Relaxed point defects in Zr8N5 (P-4m2)

Each is one defect in a periodic cell, named by the atoms that it adds and removes. Nearby atoms may have rearranged, and its site needn't be the most stable one. Unless it was free, the lattice is the bulk crystal's, which may come from another functional.

Th in place of one Zr atom (N25ThZr39), relaxed in r2SCAN:
65
Lattice="4.564 -9.1279 0 9.1279 4.564 0 -4.564 -9.1279 9.3422" pbc="T T T"
N 4.571 -4.576 0.005
N 2.296 -2.286 0.01
N 11.411 -2.278 0
N 4.573 -0.002 0.02
Zr 4.571 -6.852 0.081
Zr 9.135 -6.841 0.127
Zr 4.574 -2.29 0.137
Zr 9.115 -2.267 0.119
Zr 9.132 2.289 0.104
Zr 4.577 -9.11 2.25
N 4.568 -6.847 2.228
Zr 9.128 -4.56 2.24
N 9.152 -6.847 2.304
Zr 4.564 -4.585 2.256
N 0.01 -2.266 2.298
N 4.564 -2.295 2.32
N 9.113 -2.275 2.296
Zr 4.596 -0.007 2.26
Zr 9.099 0.015 2.251
Zr 6.889 -6.852 2.361
Zr 2.246 -6.836 2.355
Zr 11.427 -6.815 2.378
Zr 2.286 -2.285 2.394
Zr 6.838 -2.3 2.382
Zr 4.569 -11.358 4.53
Zr -0.059 -6.836 4.514
Zr 9.196 -6.85 4.519
Zr 4.566 -2.328 4.542
N 2.317 -11.402 4.672
N 7.001 -6.851 4.684
N 2.133 -6.837 4.681
Th 4.568 -6.845 4.665
N 2.284 -2.281 4.669
N 6.817 -2.284 4.676
Zr 2.289 -13.688 4.793
Zr 2.219 -9.122 4.816
Zr 6.932 -9.141 4.816
Zr 6.92 -4.565 4.817
Zr 2.201 -4.547 4.813
N 2.287 -13.689 7.032
Zr 2.272 -11.405 6.953
Zr 6.842 -11.407 6.955
N 6.87 -9.141 7.047
Zr -2.255 -6.847 6.956
Zr 2.156 -6.837 6.988
Zr 6.981 -6.85 6.99
N 2.258 -4.545 7.043
Zr 0.023 -13.729 7.092
Zr 4.546 -13.65 7.092
N -2.261 -9.119 7.051
Zr 0.005 -9.129 7.115
N 2.271 -9.135 7.052
Zr 4.565 -9.116 7.089
Zr 4.568 -4.573 7.087
Zr 2.286 -13.692 9.217
Zr 6.844 -13.686 9.21
Zr -2.271 -9.135 9.224
Zr 2.286 -9.12 9.227
Zr 6.851 -9.124 9.216
N 2.291 -15.976 9.34
N 4.563 -13.676 9.34
N 2.277 -11.414 9.34
N 4.566 -9.113 9.337
N 2.28 -6.835 9.34
N 4.57 -4.565 9.335
